Relaxed point defects in Zn2SiO4 (R-3)

Each is one defect in a periodic cell, named by the atoms that it adds and removes. Nearby atoms may have rearranged, and its site needn't be the most stable one. Unless it was free, the lattice is the bulk crystal's, which may come from another functional.

One interstitial H atom (HO96Si24Zn48, charge +1), loosely relaxed in r2SCAN:
169
Lattice="-6.9717 -12.0754 0 6.9717 -12.0754 0 0 -8.0503 12.3844" pbc="T T T"
O 0.292 -18.633 0.562
O -2.321 -15.113 0.551
O 2.016 -14.57 0.564
O -2.28 -6.75 0.73
Zn -1.232 -21.613 0.767
O -2.515 -20.169 0.764
Zn -1.682 -18.417 0.778
Zn 2.846 -16.34 0.782
O 4.783 -16.218 0.758
Zn 5.4 -14.375 0.776
Zn -1.186 -13.514 0.785
Zn -4.174 -12.271 0.783
O -2.276 -11.899 0.76
O 0.033 -10.655 0.779
Si -1.585 -10.426 0.769
Si 2.83 -8.234 0.773
O 2.241 -6.706 0.769
Si -1.247 -5.47 0.753
O 4.652 -11.142 0.964
O -4.926 -10.435 0.985
O 0.361 -2.484 0.96
O -1.996 -9.624 2.134
O 2.32 -8.974 2.129
O -0.361 -5.574 2.115
O -0.03 -21.518 2.313
Zn 1.114 -18.556 2.287
O -4.773 -15.955 2.333
Zn -2.832 -15.831 2.299
Si -5.715 -14.624 2.317
Zn 1.652 -13.769 2.315
O 4.734 -13.408 2.321
O -4.71 -13.329 2.317
O 2.513 -12.024 2.336
Si 4.137 -11.884 2.319
Zn 1.223 -10.579 2.315
Zn -2.608 -7.815 2.261
Zn 1.583 -5.72 2.307
Si 1.554 -21.846 2.363
O -1.999 -17.614 2.536
O 2.354 -17.09 2.54
O -0.304 -13.59 2.535
O 2.291 -20.305 2.617
O 1.98 -22.674 3.691
H 2.376 -20.197 3.659
O -6.659 -14.587 3.655
O 4.659 -11.087 3.654
Zn -1.203 -21.557 3.885
O -2.277 -19.941 3.85
O 0.039 -18.729 3.869
Si -1.586 -18.466 3.871
Si 2.855 -16.278 3.88
O 4.476 -16.133 3.859
O -2.28 -14.826 3.863
O 2.237 -14.766 3.874
Zn 5.333 -14.379 3.885
Si -1.252 -13.553 3.868
Zn -4.123 -12.387 3.902
O -2.194 -12.218 3.855
Zn -1.571 -10.391 3.888
Zn 2.789 -8.255 3.875
Zn -1.187 -5.476 3.872
O -2.267 -7.122 4.028
O 0.359 -10.527 4.059
O 1.967 -6.491 4.053
O 2.504 -20.086 5.147
O -1.957 -17.65 5.227
O 2.349 -17.042 5.227
O -0.359 -13.619 5.225
Si 4.156 -19.934 5.371
Zn 1.194 -18.586 5.426
Si -5.387 -17.761 5.415
O -4.699 -16.282 5.429
Zn -2.799 -15.892 5.4
Zn -5.784 -14.669 5.411
Zn 1.578 -13.773 5.413
O 2.195 -11.937 5.423
Zn 4.136 -11.813 5.406
Si 1.261 -10.6 5.415
O -2.255 -9.388 5.416
O 2.28 -9.319 5.415
O -0.038 -5.449 5.427
Zn 1.618 -21.878 5.46
O -0.308 -21.613 5.635
O 4.956 -13.595 5.637
O -4.653 -13.062 5.654
O 4.553 -19.119 6.719
O -4.947 -18.606 6.746
O 0.309 -10.555 6.747
O 0.038 -26.771 6.971
O -2.27 -22.876 6.96
O 2.261 -22.81 6.994
Si -1.263 -21.587 6.972
Zn -4.144 -20.395 6.983
O -2.201 -20.255 6.955
Zn -1.592 -18.417 6.978
Zn 5.769 -17.54 6.976
Zn 2.798 -16.304 6.985
O 4.697 -15.921 6.951
Si 5.391 -14.444 6.97
Zn -1.218 -13.576 6.97
Si -4.122 -12.269 6.986
O -2.501 -12.12 6.952
Zn -1.639 -10.374 6.985
O -2.34 -15.167 7.146
O 0.356 -18.591 7.151
O 1.971 -14.549 7.151
O -1.968 -25.704 8.324
O 2.333 -25.083 8.34
O -0.361 -21.658 8.324
Zn 1.222 -26.683 8.508
Zn -2.793 -23.941 8.499
Zn 1.568 -21.839 8.532
O 2.191 -20.001 8.466
Zn 4.132 -19.868 8.501
Si 1.258 -18.662 8.508
Zn -5.331 -17.809 8.492
O -2.232 -17.429 8.517
O 2.276 -17.382 8.513
O -4.466 -16.062 8.539
Si -2.843 -15.91 8.503
Si 1.586 -13.73 8.506
O -0.033 -13.483 8.505
O 2.278 -12.254 8.517
Zn 1.192 -10.641 8.502
O -4.651 -21.108 8.737
O 6.655 -17.637 8.719
O -2.016 -9.566 8.727
O 0.311 -18.631 9.842
O -2.328 -15.097 9.831
O 2.022 -14.579 9.837
O 4.779 -16.239 10.05
O -2.276 -11.888 10.049
Zn -1.574 -26.475 10.063
Zn 2.799 -24.36 10.087
Zn -1.224 -21.613 10.071
Si -4.136 -20.304 10.068
O -2.512 -20.163 10.059
O 4.685 -18.855 10.056
O -4.73 -18.777 10.063
Zn -1.643 -18.421 10.076
Si 5.71 -17.578 10.057
Zn 2.834 -16.362 10.072
Zn -1.184 -13.499 10.062
O 0.037 -10.66 10.061
Si -1.581 -10.412 10.063
O -2.327 -23.213 10.244
O 0.367 -26.665 10.261
O 1.971 -22.6 10.264
O -0.359 -29.725 11.414
O 5 -21.671 11.416
O -4.66 -21.032 11.43
Si 1.259 -26.708 11.618
O -2.235 -25.483 11.598
O 2.264 -25.419 11.628
Si -2.836 -23.958 11.598
Si 1.58 -21.776 11.613
O -0.037 -21.527 11.609
O 2.274 -20.3 11.617
Zn 4.174 -19.913 11.602
Zn 1.188 -18.687 11.6
Zn -5.397 -17.793 11.585
Zn -2.828 -15.835 11.557
Zn 1.656 -13.773 11.584
O 2.512 -12.025 11.617
Zn 1.223 -10.578 11.598
O -4.767 -15.961 11.701
O -2.019 -17.615 11.83
O 2.321 -17.085 11.823
O -0.298 -13.571 11.81

One interstitial H atom (HO96Si24Zn48, charge -1), relaxed in r2SCAN:
169
Lattice="-6.9717 -12.0754 0 6.9717 -12.0754 0 0 -8.0503 12.3844" pbc="T T T"
O 0.271 -18.641 0.558
O -2.347 -15.102 0.566
O 1.995 -14.601 0.572
Zn -1.232 -21.633 0.77
O -2.519 -20.181 0.774
Zn -1.684 -18.418 0.787
Zn 2.848 -16.377 0.787
Zn -1.203 -13.508 0.802
Zn -4.192 -12.303 0.774
O -2.295 -11.901 0.766
O 0.027 -10.679 0.77
Si -1.591 -10.43 0.782
Si 2.827 -8.246 0.787
O -2.256 -6.795 0.753
O 2.248 -6.714 0.782
Si -1.241 -5.512 0.806
O 4.786 -16.26 0.87
Zn 5.385 -14.416 0.876
O 4.628 -11.158 0.948
O -5.03 -10.545 0.948
O 0.36 -2.487 0.97
O -1.971 -9.62 2.143
O 2.306 -8.981 2.144
O -0.344 -5.599 2.161
Si 1.565 -21.795 2.301
O -0.053 -21.544 2.312
O 2.258 -20.319 2.276
Zn 1.184 -18.695 2.308
O -4.787 -15.97 2.344
Zn -2.85 -15.816 2.319
Si -5.715 -14.631 2.327
Zn 1.642 -13.776 2.31
O -4.692 -13.353 2.329
O 2.496 -12.027 2.32
Si 4.12 -11.876 2.319
Zn 1.197 -10.589 2.318
Zn -2.81 -7.863 2.276
Zn 1.594 -5.741 2.331
O 4.729 -13.395 2.379
O -2.069 -17.618 2.539
O 2.314 -17.087 2.546
O -0.311 -13.586 2.546
O 2.004 -22.64 3.633
O 4.62 -11.052 3.645
O -6.657 -14.581 3.67
O 0.001 -18.701 3.843
Zn -1.197 -21.542 3.879
O -2.305 -19.939 3.871
Si -1.617 -18.46 3.871
Si 2.825 -16.279 3.878
O 4.452 -16.139 3.895
O -2.276 -14.816 3.877
O 2.239 -14.75 3.868
Zn 5.328 -14.401 3.927
Si -1.257 -13.531 3.883
Zn -4.126 -12.332 3.884
O -2.186 -12.193 3.855
Zn -1.607 -10.334 3.945
Zn 2.769 -8.283 3.905
Zn -1.224 -5.517 3.894
O -2.38 -7.08 3.984
O 0.344 -10.54 4.063
O 1.98 -6.499 4.078
O -1.976 -17.646 5.236
O 2.272 -16.991 5.231
O -0.365 -13.61 5.241
O 2.417 -20.062 5.287
Si 4.035 -19.853 5.35
Zn 1.632 -21.83 5.392
Zn 1.169 -18.594 5.398
Si -5.379 -17.751 5.428
O -4.684 -16.273 5.434
Zn -2.776 -15.867 5.435
Zn -5.75 -14.638 5.42
Zn 1.573 -13.793 5.426
O 2.215 -11.958 5.39
Zn 4.153 -11.78 5.41
Si 1.243 -10.647 5.419
O -2.31 -9.295 5.417
O 2.238 -9.341 5.446
O -0.028 -5.428 5.429
O -0.323 -21.629 5.623
O -4.565 -13.065 5.648
O 4.97 -13.562 5.654
O 4.39 -18.898 6.622
O 0.287 -10.706 6.736
O -4.93 -18.6 6.755
O 2.164 -22.825 6.948
O 0.057 -26.71 6.976
O -2.255 -22.871 6.988
Si -1.229 -21.59 6.986
Zn -4.141 -20.406 6.995
O -2.195 -20.268 6.977
Zn -1.566 -18.435 6.976
Zn 5.758 -17.545 6.973
Zn 2.827 -16.328 6.974
O 4.717 -15.882 6.971
Si 5.405 -14.407 6.988
Zn -1.238 -13.44 6.985
Si -4.075 -12.209 6.97
O -2.465 -11.956 6.962
Zn -1.585 -10.043 7.125
O 0.374 -18.613 7.164
O -2.305 -15.122 7.172
O 1.995 -14.537 7.171
H -0.985 -8.464 7.726
O -1.964 -25.671 8.344
O 2.408 -25.08 8.316
O -0.296 -21.64 8.319
Zn 4.427 -19.954 8.398
Zn 1.249 -26.648 8.508
Zn -2.83 -23.919 8.518
Zn 1.731 -21.777 8.533
O 2.324 -19.945 8.495
Si 1.313 -18.675 8.502
Zn -5.337 -17.796 8.495
O -2.223 -17.433 8.504
O 2.223 -17.315 8.526
O -4.452 -16.05 8.513
Si -2.824 -15.907 8.504
Si 1.582 -13.726 8.52
O -0.042 -13.508 8.532
O 2.241 -12.232 8.545
Zn 1.102 -10.627 8.507
O -4.648 -21.15 8.737
O 6.66 -17.561 8.723
O 4.409 -21.926 8.955
O 0.334 -18.673 9.832
O -2.318 -15.144 9.86
O 2.032 -14.558 9.861
Zn -1.179 -21.615 10.048
O 4.715 -18.873 10.034
O -4.736 -18.803 10.045
O -0.106 -10.615 10.034
Zn -1.589 -26.466 10.08
Zn 2.767 -24.38 10.086
Si -4.135 -20.329 10.059
O -2.509 -20.18 10.054
Zn -1.622 -18.435 10.064
Si 5.704 -17.571 10.056
Zn 2.82 -16.36 10.088
O 4.764 -16.235 10.075
Zn -1.157 -13.579 10.11
O 0.354 -26.635 10.247
Si -1.751 -10.517 10.181
O -2.331 -23.196 10.259
O 1.867 -22.659 10.274
O -2.302 -12.044 10.327
O -0.365 -29.714 11.412
O -4.671 -21.066 11.411
O 4.956 -21.726 11.54
Si 1.234 -26.725 11.616
O -2.276 -25.471 11.612
O 2.245 -25.443 11.642
Si -2.863 -23.937 11.607
Si 1.554 -21.81 11.62
O -0.058 -21.524 11.635
O 2.264 -20.341 11.616
Zn 4.165 -19.941 11.561
Zn 1.192 -18.716 11.595
Zn -5.402 -17.825 11.585
O -4.794 -15.982 11.616
Zn -2.85 -15.858 11.597
Zn 1.672 -13.755 11.612
O 2.48 -11.984 11.611
Zn 1.133 -10.563 11.556
O -2.023 -17.642 11.823
O 2.308 -17.096 11.839
O -0.276 -13.583 11.868

One interstitial H atom (HO96Si24Zn48, atomic moments summing to 0.5 μB), relaxed in r2SCAN:
169
Lattice="-6.9717 -12.0754 0 6.9717 -12.0754 0 0 -8.0503 12.3844" pbc="T T T"
O 0.31 -18.614 0.561
O -2.33 -15.112 0.557
O 2.022 -14.577 0.556
Zn -1.224 -21.617 0.781
O -2.509 -20.165 0.765
Zn -1.645 -18.42 0.789
Zn 2.836 -16.365 0.787
O 4.778 -16.234 0.76
Zn 5.396 -14.394 0.781
Zn -1.194 -13.51 0.783
Zn -4.174 -12.285 0.786
O -2.274 -11.892 0.763
O 0.036 -10.661 0.776
Si -1.583 -10.416 0.778
Si 2.839 -8.237 0.78
O -2.277 -6.775 0.771
O 2.238 -6.713 0.776
Si -1.258 -5.493 0.775
O 4.642 -11.143 0.96
O -5.002 -10.523 0.961
O 0.362 -2.486 0.964
O -1.972 -9.603 2.135
O 2.329 -8.982 2.137
O -0.362 -5.563 2.134
Si 1.581 -21.784 2.318
O -0.039 -21.538 2.32
O 2.273 -20.308 2.332
Zn 1.191 -18.691 2.313
O -4.779 -15.966 2.336
Zn -2.837 -15.835 2.308
Si -5.714 -14.63 2.322
Zn 1.645 -13.781 2.308
O 4.733 -13.412 2.32
O -4.695 -13.348 2.325
O 2.509 -12.035 2.331
Si 4.133 -11.888 2.316
Zn 1.223 -10.584 2.312
Zn -2.799 -7.84 2.309
Zn 1.576 -5.73 2.314
O -2.024 -17.623 2.539
O 2.329 -17.09 2.538
O -0.311 -13.586 2.534
O 2.021 -22.629 3.651
O -6.662 -14.587 3.658
O 4.643 -11.086 3.651
Zn -1.193 -21.559 3.879
O -2.276 -19.943 3.859
O 0.036 -18.714 3.872
Si -1.583 -18.466 3.874
Si 2.839 -16.288 3.873
O 4.463 -16.14 3.858
O -2.278 -14.824 3.866
O 2.24 -14.764 3.869
Zn 5.326 -14.395 3.883
Si -1.257 -13.543 3.871
Zn -4.134 -12.34 3.884
O -2.193 -12.207 3.858
Zn -1.577 -10.366 3.882
Zn 2.796 -8.262 3.885
Zn -1.224 -5.516 3.879
O 0.362 -10.544 4.058
O -2.337 -7.114 4.056
O 1.973 -6.496 4.06
O -1.972 -17.652 5.23
O 2.329 -17.033 5.229
O -0.36 -13.615 5.227
Zn 1.636 -21.836 5.402
O 2.5 -20.093 5.418
Si 4.122 -19.93 5.412
Zn 1.221 -18.633 5.411
Si -5.383 -17.755 5.415
O -4.696 -16.277 5.424
Zn -2.795 -15.888 5.407
Zn -5.779 -14.662 5.409
Zn 1.578 -13.786 5.411
O 2.203 -11.947 5.419
Zn 4.143 -11.814 5.403
Si 1.257 -10.621 5.416
O -2.234 -9.373 5.421
O 2.264 -9.329 5.423
O -0.033 -5.442 5.416
O -0.316 -21.637 5.631
O 4.954 -13.6 5.635
O -4.642 -13.06 5.635
O 4.612 -19.112 6.745
O -4.929 -18.594 6.748
O 0.306 -10.604 6.751
O 0.041 -26.762 6.968
O -2.279 -22.88 6.965
O 2.236 -22.81 6.967
Si -1.264 -21.596 6.968
Zn -4.146 -20.396 6.982
O -2.201 -20.262 6.953
Zn -1.58 -18.424 6.974
Zn 5.786 -17.536 6.976
Zn 2.803 -16.314 6.977
O 4.702 -15.919 6.954
Si 5.393 -14.442 6.97
Zn -1.222 -13.56 6.973
Si -4.134 -12.258 6.971
O -2.51 -12.111 6.955
Zn -1.644 -10.364 6.981
O 0.359 -18.588 7.155
O -2.328 -15.164 7.154
O 1.972 -14.552 7.156
H -0.062 -8.099 7.388
O -1.969 -25.704 8.325
O 2.33 -25.08 8.327
O -0.366 -21.662 8.325
Zn 1.224 -26.682 8.507
Zn -2.799 -23.944 8.504
Zn 1.572 -21.828 8.506
O 2.191 -19.99 8.528
Zn 4.133 -19.857 8.497
Si 1.256 -18.655 8.513
Zn -5.324 -17.804 8.501
O -2.239 -17.436 8.513
O 2.274 -17.373 8.518
O -4.461 -16.059 8.526
Si -2.837 -15.911 8.509
Si 1.582 -13.738 8.511
O -0.037 -13.49 8.513
O 2.273 -12.261 8.527
Zn 1.191 -10.644 8.504
O -4.635 -21.125 8.736
O 6.665 -17.6 8.729
O -2.029 -9.573 8.734
O -2.328 -15.11 9.845
O 2.02 -14.581 9.846
O 0.309 -18.612 9.85
Zn -1.576 -26.468 10.07
Zn 2.794 -24.358 10.074
Zn -1.225 -21.618 10.071
Si -4.132 -20.315 10.068
O -2.509 -20.164 10.054
O 4.697 -18.85 10.058
O -4.737 -18.793 10.062
Zn -1.646 -18.418 10.076
Si 5.713 -17.566 10.063
Zn 2.836 -16.367 10.078
O 4.777 -16.232 10.052
Zn -1.191 -13.507 10.071
O -2.277 -11.893 10.051
O 0.037 -10.662 10.064
Si -1.583 -10.418 10.066
O 0.362 -26.637 10.252
O -2.331 -23.22 10.251
O 1.969 -22.596 10.25
O -0.363 -29.713 11.42
O 5.003 -21.677 11.421
O -4.641 -21.059 11.425
Si 1.258 -26.706 11.609
O -2.239 -25.488 11.61
O 2.277 -25.425 11.613
Si -2.84 -23.965 11.606
Si 1.581 -21.783 11.607
O -0.038 -21.536 11.608
O 2.273 -20.306 11.622
Zn 4.174 -19.914 11.598
Zn 1.191 -18.689 11.601
Zn -5.396 -17.806 11.601
O -4.778 -15.967 11.623
Zn -2.836 -15.834 11.596
Zn 1.644 -13.783 11.596
O 2.508 -12.037 11.622
Zn 1.224 -10.585 11.603
O -2.024 -17.622 11.829
O 2.33 -17.089 11.83
O -0.31 -13.585 11.824
